Relaxed surfaces of Nb5B2N2 (Cmmm)

Miller indices refer to the conventional cell with roughly a = 3.1 Å, b = 22.4 Å, c = 3.2 Å. A slab's termination, or an adsorbate's site, needn't be the most stable one. Unless it was free, the lattice is the bulk crystal's, which may come from another functional.

A (010) slab (2 B, 2 N and 5 Nb atoms), relaxed in r2SCAN with the first 3 atoms held:
9
Lattice="3.0749 0 0 0 3.1386 0 0 0 23.901" pbc="T T F"
Nb 0 0 11.711
B 1.537 1.569 12.571
B 0 1.569 13.498
Nb 0 0 7.501
N 0 0 9.538
Nb 1.537 1.569 9.691
Nb 1.537 0 14.345
Nb 0 1.569 16.255
N 1.537 0 16.574

A (010) slab (2 B, 2 N and 5 Nb atoms), relaxed in r2SCAN with the first 2 atoms held:
9
Lattice="3.0749 0 0 0 3.1386 0 0 0 24.0018" pbc="T T F"
Nb 0 1.569 12.103
N 1.537 0 12.19
Nb 0 0 7.457
B 1.537 1.569 8.293
B 0 1.569 9.18
Nb 1.537 0 10.058
Nb 1.537 0 14.323
Nb 0 1.569 16.387
N 1.537 0 16.622

A (111) slab (10 B, 10 N and 25 Nb atoms), relaxed in r2SCAN:
45
Lattice="4.3938 0 0 1.0759 11.3415 0 0 0 24.5278" pbc="T T F"
B 1.042 6.638 7.406
Nb 3.228 7.321 7.447
N 3.262 9.459 7.623
Nb 1.071 9.254 7.871
N 2.16 2.359 8.024
B 4.348 5.44 8.226
Nb 2.209 0.173 8.342
Nb 4.364 2.331 8.292
Nb 2.16 4.546 8.256
B 3.269 6.213 9.515
Nb 1.07 7.024 9.663
Nb 3.289 9.018 9.873
N 1.094 9.166 9.942
Nb 1.093 11.337 10.179
N 4.418 2.19 10.329
Nb 2.215 2.366 10.305
Nb 4.388 4.364 10.425
B 2.203 5.135 10.531
B 1.125 5.98 11.773
Nb 3.311 6.809 11.847
Nb 1.111 8.839 12.067
N 3.307 8.962 12.063
Nb 3.318 11.129 12.264
N 2.252 1.954 12.465
Nb 4.449 2.078 12.46
Nb 2.249 4.107 12.681
B 4.435 4.936 12.755
B 3.357 5.781 13.997
Nb 1.172 6.552 14.103
Nb 3.345 8.55 14.223
N 1.142 8.726 14.199
Nb 1.149 10.921 14.349
N 4.466 1.75 14.586
Nb 2.271 1.898 14.655
Nb 4.49 3.892 14.865
B 2.291 4.703 15.012
Nb 1.196 8.585 16.236
Nb 3.351 10.743 16.186
B 1.211 5.477 16.302
Nb 3.4 6.37 16.271
N 3.4 8.557 16.504
Nb 4.489 1.662 16.657
N 2.297 1.457 16.905
Nb 2.332 3.596 17.081
B 4.518 4.278 17.122

A (101) slab (20 B, 20 N and 50 Nb atoms), relaxed in r2SCAN:
90
Lattice="4.3938 0 0 0 22.5765 0 0 0 24.664" pbc="T T F"
B 3.284 6.367 7.387
Nb 1.074 7.052 7.367
N 1.105 9.188 7.352
N 1.105 13.389 7.352
Nb 1.074 15.525 7.367
B 3.284 16.209 7.387
Nb 3.307 9.023 7.626
Nb 3.307 13.553 7.626
Nb 1.121 11.288 7.887
B 2.197 5.247 8.311
B 2.197 17.329 8.311
N 0.012 2.154 8.382
Nb 0.011 4.363 8.422
Nb 0.011 18.213 8.422
N 0.012 20.422 8.382
Nb 2.217 2.174 8.648
Nb 2.217 20.402 8.648
Nb 0.064 0 8.889
B 1.116 6.135 9.526
B 1.116 16.441 9.526
Nb 3.31 6.959 9.6
Nb 1.133 8.968 9.635
Nb 1.133 13.609 9.635
Nb 3.31 15.617 9.6
N 3.331 9.11 9.702
N 3.331 13.467 9.702
Nb 3.306 11.288 9.757
Nb 2.239 4.381 10.599
B 0.052 5.158 10.634
B 0.052 17.418 10.634
Nb 2.239 18.196 10.599
Nb 2.282 0 10.716
N 2.271 2.2 10.685
Nb 0.066 2.382 10.654
Nb 0.066 20.195 10.654
N 2.271 20.376 10.685
B 3.366 6.118 11.795
Nb 1.158 6.949 11.796
Nb 3.343 8.986 11.845
N 1.143 9.112 11.821
N 1.143 13.464 11.821
Nb 3.343 13.59 11.845
Nb 1.158 15.627 11.796
B 3.366 16.459 11.795
Nb 1.154 11.288 11.864
Nb 0.102 0 12.8
N 0.113 2.176 12.843
Nb 2.307 2.302 12.819
Nb 2.307 20.274 12.819
N 0.113 20.4 12.843
Nb 0.098 4.339 12.868
B 2.284 5.17 12.869
B 2.284 17.406 12.869
Nb 0.098 18.237 12.868
Nb 3.368 11.288 13.948
B 1.204 6.13 14.03
Nb 1.19 8.906 14.01
N 3.379 9.088 13.979
N 3.379 13.488 13.979
Nb 1.19 13.67 14.01
B 1.204 16.446 14.03
Nb 3.411 6.907 14.065
Nb 3.411 15.669 14.065
Nb 2.344 0 14.908
N 2.319 2.178 14.962
Nb 0.123 2.32 15.029
Nb 0.123 20.256 15.029
N 2.319 20.398 14.962
Nb 2.34 4.329 15.064
B 0.14 5.153 15.138
B 0.14 17.424 15.138
Nb 2.34 18.248 15.064
Nb 1.192 11.288 15.775
Nb 3.433 9.114 16.016
Nb 3.433 13.462 16.016
Nb 1.245 6.925 16.242
Nb 1.245 15.651 16.242
N 1.244 9.134 16.283
N 1.244 13.442 16.283
B 3.453 6.041 16.353
B 3.453 16.536 16.353
Nb 0.136 0 16.777
Nb 2.343 2.265 17.038
Nb 2.343 20.311 17.038
N 0.151 2.101 17.312
Nb 0.182 4.236 17.297
B 2.366 4.921 17.277
B 2.366 17.655 17.277
Nb 0.182 18.34 17.297
N 0.151 20.476 17.312

A (131) slab (20 B, 20 N and 50 Nb atoms), relaxed in r2SCAN:
90
Lattice="4.3938 0 0 2.0617 23.5185 0 0 0 25.3224" pbc="T T F"
N 4.397 2.206 7.899
N 3.263 14.128 8.039
Nb 0.067 0.092 8.079
B 3.283 6.395 8.093
B 2.096 18.209 8.117
Nb 2.213 2.099 8.242
Nb 5.437 14.298 8.234
Nb 1.07 7.044 8.264
Nb 4.284 18.824 8.287
Nb 4.402 4.219 8.559
Nb 3.232 16.123 8.621
B 5.433 16.8 8.612
B 2.197 5.073 8.695
N 1.11 9.095 8.787
N 4.324 20.822 8.838
Nb 3.311 8.893 9.021
Nb 2.132 20.672 9.004
Nb 4.34 22.829 9.651
Nb 1.111 10.928 9.861
N 5.487 13.112 9.949
Nb 3.287 13.3 10.024
B 1.121 5.614 10.119
N 2.271 1.495 10.217
Nb 4.459 1.6 10.168
B 4.348 17.474 10.209
Nb 3.311 6.362 10.394
Nb 2.127 18.176 10.447
Nb 2.24 3.607 10.654
Nb 5.456 15.361 10.665
B 4.446 4.369 10.908
Nb 1.127 8.253 10.944
B 3.28 16.211 10.94
N 3.322 8.421 11.04
Nb 4.339 20.023 11
N 2.145 20.224 11.08
Nb 3.317 10.507 11.621
Nb 2.15 22.316 11.588
N 0.109 0.867 12.229
N 3.332 12.583 12.19
Nb 1.135 12.72 12.177
Nb 2.302 0.998 12.268
B 3.366 4.957 12.277
B 2.196 16.718 12.279
Nb 1.156 5.741 12.506
Nb 4.383 17.526 12.582
Nb 3.329 14.675 12.74
Nb 4.494 2.941 12.816
B 2.284 3.725 13.045
B 5.516 15.483 13.044
Nb 3.348 7.685 13.055
N 1.147 7.815 13.094
Nb 2.183 19.481 13.145
N 4.38 19.618 13.132
Nb 1.168 9.884 13.735
Nb 4.395 21.694 13.702
N 1.173 11.977 14.243
N 2.328 0.262 14.282
Nb 3.373 12.178 14.322
Nb 0.13 0.43 14.379
B 1.204 4.313 14.414
B 4.432 15.99 14.382
Nb 3.41 5.076 14.669
Nb 2.256 16.84 14.657
Nb 2.339 2.32 14.928
Nb 5.585 14.025 14.875
N 3.379 7.187 15.106
B 3.364 14.727 15.113
B 4.529 3.068 15.203
Nb 1.191 7.082 15.155
Nb 4.425 18.9 15.298
N 2.224 19.089 15.373
Nb 2.207 21.273 15.462
Nb 3.371 9.372 15.671
Nb 1.186 11.529 16.319
Nb 4.401 23.307 16.301
N 3.388 11.379 16.485
N 2.208 23.106 16.535
B 3.453 3.609 16.628
B 2.279 15.401 16.71
Nb 4.48 16.077 16.701
Nb 1.248 4.464 16.763
Nb 3.427 13.377 17.035
Nb 0.186 1.638 17.058
Nb 3.437 6.584 17.08
Nb 2.275 17.902 17.088
B 2.367 2.287 17.229
Nb 1.189 8.59 17.244
B 5.616 13.992 17.205
N 4.449 18.072 17.283
N 1.253 6.476 17.424
